Relaxed structures from a DFT study of interstitial H near the interface of amorphous HfO2 on amorphous InGaZn4O7

They can include metastable forms and reference structures, such as a clean host or a free molecule. Learned potentials proposed many of the starting structures, and made any amorphous part.

A periodic cell (Ga22HHf80In22O314Zn88, charge -1), relaxed in HSE06:
527
Lattice="11 11 0 -11 11 0 0 0 26.5684" pbc="T T T"
O -6.591 8.622 0.082
O 4.405 8.622 0.098
O -0.056 18.129 0.54
O 2.949 6.494 0.629
O -0.052 7.129 0.556
O 2.959 17.495 0.625
In 1.492 13.54 0.83
In 1.479 2.533 0.855
O -4.206 8.981 0.885
O 6.805 8.995 0.866
O -1.265 9.523 0.885
O -1.28 20.517 0.879
Zn -3.63 7.112 1.117
Zn 0.175 10.825 1.077
Zn -3.659 18.109 1.091
Zn 0.162 21.809 1.051
O -4.82 5.556 1.301
O -4.824 16.545 1.282
Zn -8.124 8.402 1.365
Zn 2.879 8.401 1.4
Zn -5.113 12.812 1.415
O 1.306 15.509 1.44
O 1.315 4.496 1.472
O -9.123 9.992 1.452
O 1.864 9.978 1.517
O -5.836 10.988 1.486
Zn 5.836 12.786 1.452
In -3 10.528 1.551
In 7.995 10.539 1.56
O 5.099 10.972 1.568
Zn 4.406 5.971 1.897
Zn 4.431 17.042 1.93
O -0.133 1.604 2.014
O -0.163 12.659 1.981
Zn -0.806 7.947 2.223
Zn -7.668 11.08 2.165
O -3.218 12.474 2.191
Zn -0.832 18.933 2.181
O 7.812 12.45 2.278
Zn 5.582 9.164 2.432
Zn 3.256 11.061 2.355
Zn -5.412 9.186 2.476
O -8.378 12.876 2.482
O 2.636 12.921 2.452
O -5.634 14.254 2.571
O 5.373 14.261 2.583
O -2.132 15.18 2.615
O -2.115 4.133 2.683
Zn -4.089 4.372 2.697
Ga -1.756 13.408 2.723
Zn -4.109 15.381 2.698
Ga -1.704 2.376 2.757
O -2.558 7.26 2.777
O 4.323 7.801 2.761
O -6.738 7.865 2.801
O -2.583 18.26 2.773
Zn 1.484 5.194 3.236
Zn 1.491 16.262 3.173
O 3.491 5.424 3.595
O -3.914 9.984 3.559
O 7.032 9.963 3.567
O 3.478 16.499 3.6
O 0.105 17.552 3.637
Zn 0.979 1.866 3.727
O 0.103 6.483 3.68
Zn 0.912 13.043 3.661
In 3.713 14.253 3.737
In -7.267 14.217 3.755
O -0.673 9.154 3.945
O -0.74 20.188 3.918
O -7.004 10.583 4.01
In -1.974 5.728 4.123
In -1.961 16.705 4.104
O 3.839 10.528 4.198
O 1.729 3.542 4.449
Ga 3.801 7.094 4.443
Zn 8.187 8.651 4.393
Zn 5.677 11.146 4.415
Zn -5.2 11.225 4.394
O 1.71 14.671 4.384
O -1.047 1.879 4.489
Zn -2.705 8.765 4.518
O -1.226 12.942 4.462
Ga 3.698 18.156 4.492
O -3.932 4.869 4.619
O 2.283 8.156 4.563
O -3.895 15.845 4.628
O 2.205 19.362 4.599
Zn -0.748 10.995 4.738
Zn 10.123 10.95 4.717
Ga 0.467 7.918 4.811
Ga 0.406 18.972 4.777
O 1.15 11.645 4.941
O -5.978 13.071 5.042
O 4.971 13.076 5.028
O -9.715 11.316 5.102
Ga -8.252 10.052 5.182
Ga 2.619 9.863 5.378
Zn -4.615 14.339 5.512
Zn 6.327 14.359 5.485
O 5.149 7.368 5.631
O -2.762 7.192 5.673
O -5.948 7.426 5.677
O -2.716 18.193 5.658
O -0.981 15.978 5.848
Zn 0.978 4.654 5.949
O -1.016 4.919 5.853
Zn 1.015 15.698 5.931
Zn -1.472 3.039 6.093
Zn -4.497 6.15 6.059
H 1.195 9.752 6.116
O -2.062 10.375 6.067
O 8.915 10.46 6.137
Zn -1.446 14.073 6.075
Zn -4.445 17.1 6.105
O 6.023 10.847 6.382
O -4.948 10.854 6.377
O 2.295 17.059 6.406
O 2.267 5.948 6.498
O 0.027 7.773 6.587
Ga 1.144 12.347 6.621
O 0.062 18.949 6.571
Ga 1.196 1.337 6.668
Zn 4.625 12.262 6.744
O 7.735 13.427 6.748
Zn 5.425 8.941 6.757
Zn -5.627 8.999 6.764
Zn -6.306 12.295 6.782
O -3.228 13.409 6.774
O 0.416 2.947 6.948
O -7.66 9.559 6.884
Ga -3.253 11.482 6.929
Ga 7.669 11.522 6.95
O 0.458 14.017 6.93
O -5.627 15.487 6.921
O 5.344 15.523 6.892
O 3.495 9.368 7.03
In -1.57 6.524 7.32
Zn -0.687 9.521 7.32
In -1.536 17.568 7.315
O 2.812 12.023 7.365
O -8.134 12.152 7.424
Zn -0.831 20.569 7.363
Zn 3.695 5.212 7.531
Zn 3.684 16.274 7.505
Zn 1.951 7.542 7.633
Zn 1.935 18.58 7.621
O 0.191 0.233 7.749
O 0.018 11.359 7.708
O -3.385 5.508 8.011
O -3.355 16.515 7.992
O -4.657 8.339 8.368
O 6.389 8.31 8.38
In -4.387 14.63 8.433
In 6.554 14.648 8.42
Ga -8.327 10.445 8.473
Ga 2.701 10.395 8.463
O -5.745 13.007 8.522
O 5.212 13 8.485
Zn 0.651 3.878 8.732
O -1.591 8.401 8.74
O -3.281 11.244 8.741
Zn 0.646 14.888 8.717
O -0.313 16.586 8.738
O -0.358 5.532 8.752
O 1.42 9.08 8.797
O 7.697 11.256 8.759
O -1.592 19.39 8.757
O 3.513 6.864 8.929
O 2.617 15.113 8.934
O 3.519 17.869 8.901
O 1.515 20.037 8.874
O 2.611 4.101 8.977
Zn -7.658 13.322 9.233
Zn 3.309 13.313 9.22
Zn 4.647 8.347 9.446
Ga 0.262 11.92 9.436
Ga 0.271 0.904 9.468
Zn -6.363 8.348 9.477
In -4.267 6.446 9.623
O -6.791 10.243 9.605
Zn -5.225 11.504 9.6
Zn 5.745 11.524 9.61
In -4.258 17.441 9.617
O 4.205 10.235 9.65
O -0.298 2.567 9.83
In -3.268 9.329 9.777
In 7.713 9.332 9.811
O 2.062 11.743 9.818
O -0.282 13.591 9.834
O -8.933 11.743 9.853
O -5.624 15.873 10.059
O 5.361 15.876 10.051
In -0.076 8.934 10.28
In -0.051 19.924 10.284
O -0.857 10.881 10.411
O 10.138 10.851 10.399
Zn -2.709 12.332 10.425
Zn 8.259 12.347 10.436
O -3.61 14.1 10.409
O 7.364 14.108 10.401
In 3.33 5.48 10.491
Ga -0.729 5.914 10.475
In 3.319 16.482 10.472
Ga -0.723 16.915 10.47
O -2.577 6.112 10.895
O -4.935 7.972 10.868
O 6.065 7.971 10.868
O -2.57 17.107 10.886
O 0.515 7.126 11.07
O -4.067 10.965 11.087
O 6.911 10.972 11.097
O -6.914 13.074 11.072
O 4.078 13.075 11.056
O 0.511 18.121 11.093
Zn -5.41 14.324 11.374
Zn 5.575 14.331 11.374
O -2.062 8.859 11.487
In -7.652 10.972 11.541
In 3.339 10.97 11.542
O -2.067 19.855 11.495
Zn -2.581 4.257 11.631
Zn -2.569 15.254 11.639
O -0.582 4.55 11.728
O -0.576 15.553 11.724
Zn -0.233 2.623 11.783
Zn -0.226 13.62 11.78
O 1.612 9.796 11.942
O -9.384 9.8 11.95
O 2.295 4.597 12.104
O 3.715 6.885 12.124
O 2.3 15.597 12.092
O 3.714 17.893 12.1
Zn 2.054 7.942 12.169
Zn -1.577 10.611 12.245
Zn 9.424 10.606 12.243
Zn 2.06 18.947 12.175
O -1.913 12.596 12.305
O 9.081 12.59 12.297
Zn -8.248 13.668 12.41
Zn 2.753 13.667 12.407
Zn -2.699 7.383 12.548
Ga -5.829 7.941 12.57
Ga 5.174 7.941 12.564
O -6.275 9.73 12.59
O 4.716 9.726 12.609
Zn -2.699 18.376 12.551
Zn -4.617 10.779 12.934
Zn 6.373 10.779 12.945
O 1.025 1.831 12.982
O 1.028 12.829 12.982
Zn 0.56 5.444 13.082
Zn 0.552 16.454 13.081
O -5.85 15.007 13.177
O 5.147 15.008 13.177
O -4.459 7.032 13.434
O 6.541 7.033 13.436
O -7.275 11.927 13.475
O 3.728 11.933 13.468
O -2.822 4.097 13.56
Zn 3.492 5.119 13.631
O -2.821 15.099 13.566
Zn 3.485 16.116 13.627
Zn -9.944 10.859 13.695
Zn 1.051 10.857 13.693
O 1.386 7.123 13.786
O -4.458 12.612 13.782
O 6.541 12.614 13.786
O 1.391 18.123 13.79
O -1.454 6.661 13.892
O -0.796 9.973 13.886
Ga -2.731 13.27 13.864
Ga 8.268 13.269 13.862
O -1.449 17.659 13.892
O -0.795 20.973 13.886
Zn -4.509 5.086 13.981
Zn -4.51 16.087 13.983
Zn -0.258 8.121 14.341
O -3.829 9.595 14.291
O 7.169 9.595 14.297
Zn -0.256 19.122 14.343
O 2.959 3.196 14.41
O 2.956 14.198 14.408
O -0.071 4.266 14.646
Zn -6.922 10.259 14.618
Zn 4.077 10.257 14.618
O -0.072 15.267 14.646
O -6.487 8.213 14.745
Hf -6.191 13.235 14.682
Hf 4.807 13.235 14.682
O 4.514 8.21 14.762
O -8.817 9.728 14.909
O 2.182 9.729 14.905
Hf 1.137 2.69 14.986
Hf 1.134 13.689 14.983
O -1.701 12.531 15.192
O 9.299 12.53 15.189
Hf -1.722 5.26 15.353
O 3.098 5.759 15.449
Hf 2.575 7.717 15.43
Hf -2.257 10.331 15.382
Hf 8.743 10.331 15.382
Hf -1.722 16.259 15.357
O 3.103 16.76 15.446
Hf 2.575 18.717 15.433
Hf -4.491 7.851 15.532
Hf 6.507 7.85 15.535
O -3.733 5.897 15.618
O -10.028 11.861 15.605
O 0.97 11.861 15.605
O -3.733 16.898 15.62
O -6.228 11.698 16.03
O 4.773 11.695 16.028
O -5.9 14.771 16.044
O 5.101 14.77 16.044
O -2.528 8.35 16.117
O -2.526 19.351 16.118
O -2.809 3.766 16.239
O 0.643 7.949 16.167
O -2.81 14.766 16.241
O 0.643 18.949 16.169
O -0.753 9.999 16.629
O -3.465 11.465 16.553
O 7.537 11.466 16.556
O -0.752 21.002 16.628
O 1.825 3.312 16.811
O 1.826 14.313 16.807
Hf -9.695 10.279 16.871
Hf 1.304 10.278 16.87
O -5.611 6.574 17.019
O 5.386 6.571 17.024
O -5.125 9.107 17.015
O 5.881 9.105 17.023
Hf 3.381 4.627 17.124
O -1.181 6.03 17.133
Hf 3.383 15.627 17.122
O -1.181 17.032 17.136
O -8.103 8.769 17.203
O 2.897 8.768 17.202
Hf -2.275 13.072 17.23
Hf 8.726 13.074 17.229
Hf -4.406 4.719 17.376
Hf -4.409 15.717 17.378
Hf -0.905 8.039 17.47
Hf -0.907 19.043 17.471
Hf -5.154 11.075 17.672
Hf 5.848 11.073 17.672
O -0.756 3.513 18.06
O -9.064 11.701 18.084
O 1.938 11.7 18.081
O -0.757 14.512 18.057
Hf -6.523 7.93 18.188
Hf 4.474 7.93 18.189
O -0.854 1.037 18.3
O 2.975 6.221 18.316
O -0.852 12.035 18.295
O -3.763 13.861 18.334
O 7.24 13.864 18.334
O 2.976 17.223 18.312
Hf 0.901 2.305 18.515
Hf 0.902 13.305 18.508
O -6.122 15.261 18.5
O 4.882 15.266 18.498
O -3.319 5.811 18.746
O 0.323 9.395 18.65
O -3.323 16.81 18.744
O 0.318 20.401 18.652
O -2.254 8.666 18.918
O -2.255 19.67 18.922
O -6.27 9.881 18.969
O 4.727 9.882 18.97
O -3.508 11.292 19.012
O 7.493 11.292 19.015
O 2.314 3.797 19.208
Hf -1.449 5.096 19.19
O -5.92 12.486 19.211
O 5.084 12.487 19.209
O 2.318 14.798 19.202
Hf -1.453 16.097 19.186
O 0.3 6.86 19.335
O 0.306 17.868 19.336
Hf -1.644 10.606 19.569
Hf 9.357 10.608 19.573
O -5.365 7.425 19.831
O 5.635 7.432 19.836
Hf 1.848 5.676 20.076
Hf -6.824 14.224 20.088
Hf 4.18 14.226 20.084
Hf 1.849 16.677 20.072
Hf -3.339 7.682 20.291
Hf 7.659 7.692 20.298
Hf -3.799 12.984 20.321
Hf 7.202 12.985 20.321
O -2.352 3.629 20.378
Hf 1.064 8.765 20.374
O -2.353 14.633 20.372
Hf 1.064 19.763 20.371
O 0.626 1.995 20.52
O 0.624 12.996 20.511
O 2.757 7.569 20.61
O -8.607 10.302 20.575
O 2.391 10.306 20.572
Hf -6.651 10.968 20.557
Hf 4.347 10.971 20.556
O 2.757 18.565 20.612
O -0.058 4.67 20.728
O -0.058 15.675 20.72
O -2.019 12.123 20.84
O -2.015 6.397 20.924
O 8.979 12.121 20.851
O -2.016 17.404 20.921
O -0.128 10.337 21.051
O -5.113 14.414 21.1
O 5.89 14.413 21.103
O -0.125 21.338 21.056
O 3.555 4.983 21.186
O -7.677 12.659 21.184
O 3.323 12.664 21.175
O 3.555 15.98 21.187
O -2.651 9.511 21.281
O 8.351 9.517 21.287
O -4.846 11.514 21.423
O 6.151 11.518 21.426
Hf -0.989 2.734 21.571
Hf -0.991 13.736 21.562
Hf -6.309 7.386 21.667
Hf 4.685 7.395 21.667
Hf -9.426 11.707 21.841
Hf 1.573 11.715 21.835
O -6.281 9.441 21.886
O 4.707 9.449 21.896
O -0.053 7.984 22.065
O -0.047 18.989 22.065
O -4.285 7.977 22.151
O 6.705 7.994 22.158
O 1.396 5.948 22.308
O 1.398 16.944 22.306
Hf -0.779 5.89 22.456
Hf -0.779 16.895 22.451
O -5.266 5.886 22.632
O 5.737 5.892 22.626
O -3.16 13.538 22.645
Hf -4.396 10.032 22.701
Hf 6.591 10.048 22.717
O 7.839 13.536 22.663
Hf -1.12 20.87 22.849
O -0.163 1.16 22.943
Hf -1.111 9.862 22.851
O -0.163 12.157 22.938
O 1.715 14.251 22.947
O 1.732 3.269 22.977
O -9.374 9.729 23.016
O 1.611 9.726 23.006
Hf -4.464 15.077 22.954
Hf 6.532 15.074 22.963
Hf 2.949 4.694 23.139
Hf 2.936 15.671 23.131
O -0.705 3.945 23.193
O -0.712 14.949 23.182
O 3.56 18.298 23.35
O -2.727 5.495 23.424
O 3.551 7.279 23.35
O -2.732 16.503 23.419
Hf 1.519 7.712 23.468
O -2.714 10.895 23.534
Hf 1.53 18.714 23.462
O 8.279 10.893 23.56
O -6.383 14.497 23.622
O 4.612 14.487 23.619
O -2.169 8.285 23.793
O -8.653 12.001 23.783
O 2.359 11.996 23.772
O -2.171 19.283 23.785
Hf -3.881 7.082 24.096
Hf -3.892 18.086 24.088
O -5.271 11.605 24.215
O 5.729 11.603 24.221
Hf 0.541 2.472 24.494
O -0.05 6.733 24.481
O -4.936 8.896 24.477
O 6.055 8.908 24.494
Hf 0.532 13.472 24.484
O -0.049 17.732 24.471
Hf -3.247 12.508 24.63
Hf 7.748 12.518 24.647
O -0.219 9.675 24.741
O -0.225 20.679 24.739
Hf -6.943 12.89 24.839
Hf 4.058 12.889 24.845
O 2.451 16.692 24.836
Zn -1.862 4.144 24.887
O 2.443 5.692 24.853
O -3.817 14.583 24.94
Zn -1.863 15.146 24.88
Hf -9.16 10.439 25.007
Hf 1.836 10.444 24.994
O 7.175 14.584 24.955
O -1.464 2.108 25.099
O -1.462 13.111 25.087
O -5.401 6.117 25.238
O 5.591 6.126 25.232
O 2.151 8.426 25.274
O 2.139 19.414 25.279
Hf -7.085 7.163 25.442
Hf 3.904 7.169 25.45
O 2.4 2.908 25.598
O 2.396 13.922 25.566
Hf -1.156 19.109 25.641
O -0.012 4.113 25.738
Hf -1.152 8.114 25.661
O -7.329 11.03 25.732
O 3.666 11.03 25.735
O -0.011 15.122 25.715
O -2.805 7 25.904
O -2.811 18.001 25.896
O 0.817 0.896 26.044
Hf -5.427 10.193 26.038
O 0.824 11.896 26.043
Hf 5.553 10.198 26.054
Zn -5.08 15.403 26.235
O -3.691 11.361 26.265
O 7.26 11.411 26.314
Zn 5.912 15.401 26.262
Hf 1.083 5.654 26.407
O -5.881 13.606 26.35
O 5.105 13.602 26.367
Hf 1.085 16.662 26.379
